Relaxed structures from a DFT study of the etch step (*Si)3CH + H2O(g) → (*Si)3C(OH) + H2(g) (H2O replacing H) on 4H-SiC(000-1), with one H on each top C atom

They can include metastable forms, forms that only their symmetry keeps from distorting, and reference structures, such as a clean host or a free molecule. Many lattices were held, and may come from another functional. Learned potentials proposed many of the starting structures, and made any amorphous part.

A slab (48 C, 24 H and 48 Si atoms), relaxed in r2SCAN+rVV10 with the first 36 atoms held:
120
Lattice="10.6518 0 0 -5.3259 9.2248 0 0 0 27.5" pbc="T T F"
H 0 0 6
H 5.326 0 6
H 2.663 1.537 6
H 7.989 1.537 6
H 0 3.075 6
H 5.326 3.075 6
H -2.663 4.612 6
H 2.663 4.612 6
H 0 6.15 6
H 5.326 6.15 6
H -2.663 7.687 6
H 2.663 7.687 6
Si 0 0 7.491
Si 5.326 0 7.491
Si 2.663 1.537 7.491
Si 7.989 1.537 7.491
Si 0 3.075 7.491
Si 5.326 3.075 7.491
Si -2.663 4.612 7.491
Si 2.663 4.612 7.491
Si 0 6.15 7.491
Si 5.326 6.15 7.491
Si -2.663 7.687 7.491
Si 2.663 7.687 7.491
C 3.551 0 8.114
C 8.877 0 8.114
C 0.888 1.537 8.114
C 6.214 1.537 8.114
C -1.775 3.075 8.114
C 3.551 3.075 8.114
C 0.888 4.612 8.114
C 6.213 4.612 8.114
C -1.775 6.15 8.114
C 3.551 6.15 8.114
C -4.438 7.687 8.114
C 0.888 7.687 8.114
Si 3.551 0 10.005
Si 8.877 0 10.005
Si 0.888 1.537 10.005
Si 6.213 1.537 10.005
Si -1.776 3.075 10.005
Si 3.551 3.075 10.005
Si 0.888 4.612 10.005
Si 6.214 4.612 10.005
Si -1.775 6.15 10.005
Si 3.55 6.15 10.005
Si -4.438 7.687 10.005
Si 0.888 7.687 10.005
C 0 0 10.639
C 5.326 0 10.639
C 2.663 1.537 10.639
C 7.989 1.537 10.639
C 0 3.075 10.639
C 5.326 3.075 10.639
C -2.663 4.612 10.639
C 2.663 4.612 10.639
C 0 6.15 10.639
C 5.326 6.15 10.639
C -2.663 7.687 10.639
C 2.663 7.687 10.639
Si 0 0 12.522
Si 5.326 0 12.522
Si 2.663 1.537 12.522
Si 7.989 1.537 12.522
Si 0 3.075 12.522
Si 5.326 3.075 12.522
Si -2.663 4.612 12.522
Si 2.663 4.612 12.522
Si 0 6.15 12.522
Si 5.326 6.15 12.522
Si -2.663 7.687 12.522
Si 2.663 7.687 12.522
C 1.775 0 13.153
C 7.101 0 13.153
C -0.888 1.537 13.153
C 4.438 1.537 13.152
C 1.775 3.075 13.152
C 7.101 3.075 13.153
C -0.888 4.612 13.152
C 4.438 4.612 13.152
C -3.55 6.149 13.153
C 1.775 6.15 13.152
C -0.888 7.687 13.153
C 4.438 7.687 13.152
Si 1.775 0 15.043
Si 7.101 0 15.043
Si -0.888 1.537 15.043
Si 4.438 1.537 15.043
Si 1.776 3.075 15.043
Si 7.101 3.075 15.043
Si -0.888 4.612 15.043
Si 4.438 4.612 15.043
Si -3.55 6.15 15.043
Si 1.775 6.149 15.043
Si -0.887 7.687 15.043
Si 4.438 7.687 15.043
C 0 0 15.639
C 5.326 0 15.639
C 2.663 1.537 15.639
C 7.989 1.537 15.639
C 0 3.074 15.639
C 5.326 3.075 15.639
C -2.663 4.612 15.64
C 2.663 4.612 15.639
C 0 6.15 15.639
C 5.326 6.15 15.639
C -2.663 7.687 15.64
C 2.663 7.687 15.639
H 0 0 16.742
H 5.326 0 16.742
H 2.663 1.537 16.742
H 7.989 1.537 16.742
H -0.001 3.074 16.742
H 5.326 3.075 16.742
H -2.663 4.612 16.743
H 2.663 4.612 16.742
H 0 6.15 16.742
H 5.325 6.15 16.742
H -2.663 7.687 16.743
H 2.663 7.687 16.742

A slab (48 C, 26 H, 1 O and 48 Si atoms), relaxed in r2SCAN+rVV10 with the first 36 atoms held:
123
Lattice="10.6518 0 0 -5.3259 9.2248 0 0 0 27.5" pbc="T T F"
H 0 0 6
H 5.326 0 6
H 2.663 1.537 6
H 7.989 1.537 6
H 0 3.075 6
H 5.326 3.075 6
H -2.663 4.612 6
H 2.663 4.612 6
H 0 6.15 6
H 5.326 6.15 6
H -2.663 7.687 6
H 2.663 7.687 6
Si 0 0 7.491
Si 5.326 0 7.491
Si 2.663 1.537 7.491
Si 7.989 1.537 7.491
Si 0 3.075 7.491
Si 5.326 3.075 7.491
Si -2.663 4.612 7.491
Si 2.663 4.612 7.491
Si 0 6.15 7.491
Si 5.326 6.15 7.491
Si -2.663 7.687 7.491
Si 2.663 7.687 7.491
C 3.551 0 8.114
C 8.877 0 8.114
C 0.888 1.537 8.114
C 6.214 1.537 8.114
C -1.775 3.075 8.114
C 3.551 3.075 8.114
C 0.888 4.612 8.114
C 6.213 4.612 8.114
C -1.775 6.15 8.114
C 3.551 6.15 8.114
C -4.438 7.687 8.114
C 0.888 7.687 8.114
Si 3.551 0 10.004
Si 8.877 0 10.005
Si 0.888 1.537 10.005
Si 6.214 1.537 10.005
Si -1.776 3.075 10.005
Si 3.551 3.075 10.005
Si 0.888 4.612 10.005
Si 6.214 4.612 10.005
Si -1.776 6.149 10.005
Si 3.551 6.15 10.004
Si -4.438 7.688 10.005
Si 0.888 7.687 10.005
C 0 0 10.64
C 5.326 0 10.638
C 2.663 1.537 10.638
C 7.989 1.538 10.639
C 0 3.075 10.639
C 5.326 3.075 10.639
C -2.663 4.612 10.64
C 2.663 4.612 10.638
C 0 6.149 10.639
C 5.326 6.15 10.639
C -2.663 7.687 10.639
C 2.663 7.687 10.638
Si 0 0 12.523
Si 5.326 0 12.521
Si 2.664 1.537 12.521
Si 7.988 1.537 12.523
Si 0 3.075 12.523
Si 5.326 3.075 12.523
Si -2.664 4.612 12.523
Si 2.664 4.613 12.521
Si 0 6.15 12.523
Si 5.326 6.15 12.522
Si -2.663 7.687 12.522
Si 2.663 7.687 12.521
C 7.101 -0.001 13.15
C 1.776 3.075 13.15
C 1.775 0 13.153
C -0.888 1.538 13.155
C 4.438 1.537 13.153
C 7.101 3.075 13.155
C -0.888 4.611 13.156
C 4.438 4.612 13.152
C 1.775 6.149 13.153
C -3.551 6.15 13.151
C -0.888 7.687 13.153
C 4.438 7.687 13.153
Si 1.775 -0.001 15.044
Si 7.1 -0.001 15.039
Si 4.439 1.537 15.044
Si 9.763 1.532 15.047
Si 1.779 3.075 15.037
Si 7.099 3.074 15.047
Si -0.889 4.616 15.048
Si 4.439 4.612 15.044
Si -3.552 6.151 15.04
Si 1.776 6.151 15.043
Si -0.888 7.689 15.044
Si 4.438 7.687 15.044
C 5.326 0 15.639
C 2.662 1.538 15.639
C 7.987 1.535 15.641
C 0.002 3.075 15.641
C 5.325 3.075 15.642
C 2.662 4.612 15.638
C 7.987 4.614 15.642
C 5.326 6.149 15.639
C 0.001 6.151 15.642
C -2.663 7.687 15.639
C 2.662 7.688 15.638
C -5.325 9.223 15.642
H 5.331 0.002 16.742
H 2.661 1.541 16.742
H 7.964 1.505 16.743
H 0.056 3.069 16.744
H 5.33 3.075 16.745
H 2.665 4.61 16.741
H 7.96 4.636 16.744
H 5.33 6.148 16.742
H 0.001 6.157 16.745
H -2.665 7.684 16.742
H 2.661 7.692 16.741
H 5.324 9.222 16.745
H -1.658 3.051 17.84
O 8.669 2.944 18.741
H -1.28 3.296 19.295

A slab (48 C, 26 H, 1 O and 48 Si atoms), relaxed in r2SCAN+rVV10 with the first 36 atoms held:
123
Lattice="10.6518 0 0 -5.3259 9.2248 0 0 0 27.5" pbc="T T F"
H 0 0 6
H 5.326 0 6
H 2.663 1.537 6
H 7.989 1.537 6
H 0 3.075 6
H 5.326 3.075 6
H -2.663 4.612 6
H 2.663 4.612 6
H 0 6.15 6
H 5.326 6.15 6
H -2.663 7.687 6
H 2.663 7.687 6
Si 0 0 7.491
Si 5.326 0 7.491
Si 2.663 1.537 7.491
Si 7.989 1.537 7.491
Si 0 3.075 7.491
Si 5.326 3.075 7.491
Si -2.663 4.612 7.491
Si 2.663 4.612 7.491
Si 0 6.15 7.491
Si 5.326 6.15 7.491
Si -2.663 7.687 7.491
Si 2.663 7.687 7.491
C 3.551 0 8.114
C 8.877 0 8.114
C 0.888 1.537 8.114
C 6.214 1.537 8.114
C -1.775 3.075 8.114
C 3.551 3.075 8.114
C 0.888 4.612 8.114
C 6.213 4.612 8.114
C -1.775 6.15 8.114
C 3.551 6.15 8.114
C -4.438 7.687 8.114
C 0.888 7.687 8.114
Si 3.551 0 10.005
Si 8.877 0 10.006
Si 0.888 1.537 10.005
Si 6.213 1.537 10.006
Si -1.775 3.074 10.005
Si 3.551 3.075 10.006
Si 0.888 4.612 10.005
Si 6.213 4.612 10.005
Si 3.55 6.15 10.005
Si -1.775 6.15 10.004
Si -4.438 7.688 10.005
Si 0.888 7.688 10.005
C 0 0 10.64
C 5.326 -0.001 10.641
C 2.663 1.537 10.64
C 7.989 1.537 10.64
C 0 3.074 10.639
C 5.326 3.075 10.64
C -2.663 4.612 10.637
C 2.663 4.612 10.64
C 5.325 6.15 10.638
C 0 6.15 10.639
C -2.662 7.688 10.638
C 2.663 7.687 10.64
Si 0 -0.001 12.524
Si 5.326 0 12.525
Si 2.664 1.537 12.524
Si 7.99 1.537 12.524
Si 0.001 3.072 12.521
Si 5.325 3.075 12.524
Si -2.663 4.613 12.519
Si 2.663 4.611 12.524
Si 5.323 6.149 12.521
Si 0.001 6.151 12.521
Si -2.662 7.689 12.521
Si 2.663 7.688 12.524
C -0.888 4.612 13.146
C -3.551 6.15 13.145
C 1.776 -0.001 13.154
C 7.102 0 13.156
C -0.887 1.537 13.155
C 4.439 1.537 13.155
C 1.775 3.074 13.154
C 7.104 3.079 13.153
C 4.438 4.612 13.154
C 1.774 6.149 13.155
C -0.888 7.686 13.157
C 4.438 7.687 13.154
Si 7.102 -0.001 15.049
Si 4.44 1.537 15.048
Si 9.763 1.536 15.048
Si 1.776 3.071 15.047
Si 7.099 3.066 15.043
Si -0.878 4.6 15.03
Si 4.44 4.61 15.047
Si 1.776 6.146 15.046
Si 7.091 6.155 15.031
Si -0.889 7.686 15.049
Si 4.437 7.684 15.046
Si -3.552 9.223 15.046
C 2.664 1.534 15.641
C 7.989 1.535 15.646
C 0.003 3.07 15.642
C 5.327 3.073 15.644
C 2.663 4.609 15.641
C -0.004 6.143 15.647
C 5.324 6.148 15.639
C -2.665 7.683 15.645
C 2.661 7.684 15.642
C 0 9.222 15.644
C 5.325 9.222 15.641
C -2.66 4.614 15.651
H 5.329 0.004 16.747
H 2.662 1.535 16.745
H 7.988 1.55 16.748
H -0.008 3.078 16.745
H 5.34 3.079 16.746
H 2.665 4.609 16.744
H 5.339 6.144 16.741
H -2.682 7.694 16.747
H 2.665 7.684 16.745
H 5.326 9.221 16.744
H 0.024 6.147 16.751
O 7.952 4.59 17.129
H -2.097 5.279 17.439
H 6.767 6.175 18.908
H -3.877 6.756 19.376

A slab (48 C, 26 H, 1 O and 48 Si atoms), relaxed in r2SCAN+rVV10 with the first 36 atoms held:
123
Lattice="10.6518 0 0 -5.3259 9.2248 0 0 0 27.5" pbc="T T F"
H 0 0 6
H 5.326 0 6
H 2.663 1.537 6
H 7.989 1.537 6
H 0 3.075 6
H 5.326 3.075 6
H -2.663 4.612 6
H 2.663 4.612 6
H 0 6.15 6
H 5.326 6.15 6
H -2.663 7.687 6
H 2.663 7.687 6
Si 0 0 7.491
Si 5.326 0 7.491
Si 2.663 1.537 7.491
Si 7.989 1.537 7.491
Si 0 3.075 7.491
Si 5.326 3.075 7.491
Si -2.663 4.612 7.491
Si 2.663 4.612 7.491
Si 0 6.15 7.491
Si 5.326 6.15 7.491
Si -2.663 7.687 7.491
Si 2.663 7.687 7.491
C 3.551 0 8.114
C 8.877 0 8.114
C 0.888 1.537 8.114
C 6.214 1.537 8.114
C -1.775 3.075 8.114
C 3.551 3.075 8.114
C 0.888 4.612 8.114
C 6.213 4.612 8.114
C -1.775 6.15 8.114
C 3.551 6.15 8.114
C -4.438 7.687 8.114
C 0.888 7.687 8.114
Si 3.551 0 10.005
Si 8.877 0 10.005
Si 0.888 1.537 10.004
Si 6.214 1.537 10.005
Si -1.775 3.075 10.005
Si 3.551 3.075 10.005
Si 0.888 4.612 10.005
Si 6.214 4.612 10.005
Si -1.775 6.149 10.005
Si 3.551 6.15 10.005
Si -4.438 7.687 10.005
Si 0.887 7.687 10.004
C 0 0 10.638
C 5.326 0 10.639
C 2.663 1.537 10.638
C 7.989 1.538 10.64
C 0 3.075 10.639
C 5.326 3.075 10.639
C -2.663 4.612 10.64
C 2.663 4.612 10.64
C 0 6.15 10.639
C 5.326 6.149 10.639
C -2.663 7.687 10.639
C 2.663 7.687 10.638
Si 0 0 12.521
Si 2.662 1.537 12.521
Si 7.989 1.537 12.523
Si 0 3.074 12.522
Si 5.327 3.075 12.523
Si -2.663 4.612 12.523
Si 2.663 4.612 12.524
Si 0 6.15 12.522
Si 5.327 6.15 12.522
Si -2.663 7.687 12.522
Si 2.662 7.687 12.521
Si 0.001 9.223 12.521
C 4.438 1.537 13.15
C 4.438 7.688 13.149
C 1.775 0 13.152
C 7.101 0 13.153
C -0.888 1.537 13.153
C 1.775 3.075 13.153
C 7.101 3.075 13.156
C -0.887 4.612 13.151
C 4.439 4.612 13.156
C -3.55 6.15 13.154
C 1.775 6.15 13.153
C -0.888 7.687 13.153
Si 7.102 -0.001 15.045
Si -0.887 1.537 15.044
Si 4.437 1.534 15.037
Si 1.774 3.074 15.045
Si 7.106 3.073 15.048
Si -0.887 4.613 15.04
Si 4.435 4.615 15.048
Si -3.549 6.152 15.046
Si 1.774 6.151 15.045
Si -0.888 7.687 15.045
Si 4.438 7.689 15.037
Si -3.551 9.223 15.044
C 0 -0.001 15.638
C 5.326 0.001 15.639
C 2.664 1.537 15.638
C 7.99 1.535 15.642
C -0.001 3.075 15.639
C 5.325 3.072 15.642
C -2.661 4.613 15.642
C 2.661 4.612 15.643
C -0.001 6.149 15.639
C 5.325 6.154 15.639
C -2.662 7.688 15.642
C 2.664 7.686 15.639
H 5.323 0.003 16.742
H 2.666 1.534 16.741
H 7.992 1.537 16.746
H 5.308 3.021 16.744
H -0.005 3.078 16.742
H -2.624 4.616 16.744
H 2.656 4.614 16.746
H -0.005 6.146 16.742
H 5.319 6.193 16.741
H -2.665 7.683 16.745
H 2.671 7.685 16.743
H 5.324 9.219 16.741
H 6.137 4.553 17.796
O 6.334 4.758 18.718
H 5.532 4.516 19.191

A slab (48 C, 26 H, 1 O and 48 Si atoms), relaxed in r2SCAN+rVV10 with the first 36 atoms held:
123
Lattice="10.6518 0 0 -5.3259 9.2248 0 0 0 27.5" pbc="T T F"
H 0 0 6
H 5.326 0 6
H 2.663 1.537 6
H 7.989 1.537 6
H 0 3.075 6
H 5.326 3.075 6
H -2.663 4.612 6
H 2.663 4.612 6
H 0 6.15 6
H 5.326 6.15 6
H -2.663 7.687 6
H 2.663 7.687 6
Si 0 0 7.491
Si 5.326 0 7.491
Si 2.663 1.537 7.491
Si 7.989 1.537 7.491
Si 0 3.075 7.491
Si 5.326 3.075 7.491
Si -2.663 4.612 7.491
Si 2.663 4.612 7.491
Si 0 6.15 7.491
Si 5.326 6.15 7.491
Si -2.663 7.687 7.491
Si 2.663 7.687 7.491
C 3.551 0 8.114
C 8.877 0 8.114
C 0.888 1.537 8.114
C 6.214 1.537 8.114
C -1.775 3.075 8.114
C 3.551 3.075 8.114
C 0.888 4.612 8.114
C 6.213 4.612 8.114
C -1.775 6.15 8.114
C 3.551 6.15 8.114
C -4.438 7.687 8.114
C 0.888 7.687 8.114
Si 3.551 0 10.004
Si 8.877 0 10.005
Si 0.888 1.538 10.005
Si 6.214 1.537 10.005
Si -1.775 3.075 10.005
Si 3.551 3.075 10.005
Si 0.888 4.612 10.005
Si 6.214 4.612 10.005
Si -1.775 6.15 10.005
Si 3.551 6.15 10.004
Si -4.438 7.688 10.005
Si 0.888 7.687 10.005
C 0 0 10.639
C 5.326 0 10.639
C 2.663 1.537 10.638
C 7.989 1.538 10.639
C 0 3.075 10.639
C 5.327 3.075 10.64
C -2.663 4.612 10.639
C 2.663 4.613 10.638
C 0 6.15 10.639
C 5.326 6.15 10.638
C -2.663 7.687 10.638
C 2.663 7.687 10.638
Si 0 0 12.522
Si 5.326 0 12.521
Si 2.663 1.537 12.521
Si 7.99 1.537 12.523
Si 0 3.075 12.523
Si 5.326 3.075 12.523
Si -2.662 4.612 12.522
Si 2.663 4.613 12.521
Si 0 6.15 12.523
Si 5.325 6.15 12.521
Si -2.662 7.688 12.521
Si 2.663 7.687 12.521
C -3.55 6.15 13.15
C 1.776 0 13.153
C 7.101 0 13.15
C -0.887 1.538 13.154
C 4.439 1.538 13.153
C 1.776 3.075 13.15
C 7.102 3.076 13.156
C -0.888 4.612 13.155
C 4.439 4.613 13.153
C 1.776 6.15 13.152
C -0.887 7.688 13.152
C 4.439 7.688 13.152
Si 1.775 0.001 15.044
Si -0.886 1.536 15.046
Si 4.438 1.537 15.044
Si 1.776 3.075 15.039
Si 7.099 3.072 15.048
Si -0.882 4.613 15.047
Si 4.437 4.613 15.043
Si 1.777 6.15 15.043
Si -3.552 6.154 15.037
Si -0.887 7.688 15.043
Si 4.439 7.688 15.044
Si 1.776 9.223 15.039
C 0 -0.001 15.641
C 5.327 0.001 15.638
C 2.663 1.538 15.639
C 7.989 1.535 15.64
C 0.003 3.074 15.641
C 5.325 3.075 15.642
C -2.663 4.615 15.642
C 2.663 4.612 15.638
C 5.327 6.149 15.638
C 0.001 6.152 15.641
C -2.662 7.687 15.638
C 2.664 7.688 15.638
H -0.003 0.005 16.744
H 5.33 0 16.742
H 2.659 1.541 16.742
H 7.984 1.5 16.743
H 0.034 3.067 16.743
H 5.322 3.073 16.746
H 2.66 4.609 16.741
H -2.687 4.665 16.745
H 0.004 6.151 16.744
H 5.329 6.152 16.741
H -2.665 7.685 16.741
H 2.663 7.692 16.741
H 8.793 3.194 17.857
O -1.595 2.897 18.737
H 8.53 3.431 19.339

A slab (48 C, 24 H, 1 O and 48 Si atoms), relaxed in r2SCAN+rVV10 with the first 36 atoms held:
121
Lattice="10.6518 0 0 -5.3259 9.2248 0 0 0 27.5" pbc="T T F"
H 0 0 6
H 5.326 0 6
H 2.663 1.537 6
H 7.989 1.537 6
H 0 3.075 6
H 5.326 3.075 6
H -2.663 4.612 6
H 2.663 4.612 6
H 0 6.15 6
H 5.326 6.15 6
H -2.663 7.687 6
H 2.663 7.687 6
Si 0 0 7.491
Si 5.326 0 7.491
Si 2.663 1.537 7.491
Si 7.989 1.537 7.491
Si 0 3.075 7.491
Si 5.326 3.075 7.491
Si -2.663 4.612 7.491
Si 2.663 4.612 7.491
Si 0 6.15 7.491
Si 5.326 6.15 7.491
Si -2.663 7.687 7.491
Si 2.663 7.687 7.491
C 3.551 0 8.114
C 8.876 0 8.114
C 0.888 1.537 8.114
C 6.214 1.537 8.114
C -1.775 3.075 8.114
C 3.551 3.075 8.114
C 0.888 4.612 8.114
C 6.214 4.612 8.114
C -1.775 6.15 8.114
C 3.551 6.15 8.114
C -4.438 7.687 8.114
C 0.888 7.687 8.114
Si 3.552 0 10.005
Si 8.877 0 10.005
Si 0.888 1.537 10.005
Si 6.214 1.537 10.005
Si -1.775 3.074 10.004
Si 3.551 3.075 10.005
Si 0.889 4.612 10.005
Si 6.214 4.612 10.004
Si -1.775 6.15 10.004
Si 3.551 6.15 10.005
Si -4.438 7.688 10.005
Si 0.888 7.687 10.005
C 0 0 10.639
C 5.326 -0.001 10.64
C 2.663 1.537 10.639
C 7.989 1.537 10.64
C 0.001 3.074 10.638
C 5.327 3.075 10.639
C -2.663 4.612 10.637
C 2.664 4.612 10.639
C 0 6.15 10.638
C 5.326 6.15 10.638
C -2.662 7.687 10.638
C 2.663 7.687 10.639
Si 0 -0.001 12.523
Si 5.327 0 12.524
Si 2.664 1.537 12.523
Si 7.99 1.537 12.523
Si 0.002 3.072 12.52
Si 5.326 3.075 12.523
Si -2.662 4.613 12.518
Si 2.664 4.611 12.523
Si 5.323 6.149 12.52
Si 0.001 6.151 12.52
Si -2.662 7.689 12.52
Si 2.663 7.687 12.523
C -0.887 4.612 13.145
C -3.55 6.15 13.145
C 7.102 0 13.155
C -0.887 1.537 13.153
C 4.439 1.537 13.155
C 1.776 3.074 13.153
C 7.104 3.079 13.153
C 4.439 4.612 13.154
C 1.775 6.149 13.153
C -0.888 7.685 13.155
C 4.438 7.686 13.153
C -3.55 9.224 13.153
Si 7.101 -0.001 15.047
Si 4.44 1.536 15.047
Si 9.762 1.537 15.045
Si 1.775 3.071 15.045
Si 7.097 3.067 15.042
Si -0.879 4.602 15.029
Si 4.44 4.61 15.046
Si 1.775 6.146 15.044
Si 7.088 6.152 15.029
Si -0.889 7.684 15.046
Si 4.437 7.685 15.045
Si -3.553 9.223 15.044
C 2.663 1.533 15.639
C 7.988 1.536 15.642
C 0.001 3.071 15.639
C 5.326 3.073 15.643
C 2.663 4.609 15.639
C -0.003 6.143 15.642
C 5.322 6.149 15.64
C -2.666 7.681 15.643
C 2.66 7.684 15.639
C -0.001 9.221 15.641
C 5.325 9.223 15.639
C -2.661 4.614 15.652
H -0.001 0 16.742
H 2.663 1.535 16.742
H 7.989 1.55 16.744
H -0.013 3.082 16.741
H 5.339 3.08 16.745
H 2.663 4.608 16.742
H 0.022 6.142 16.746
H 5.338 6.144 16.742
H -2.681 7.702 16.747
H 2.664 7.684 16.742
H 0.002 9.223 16.744
O 7.972 4.58 17.129
H -2.227 5.375 17.437
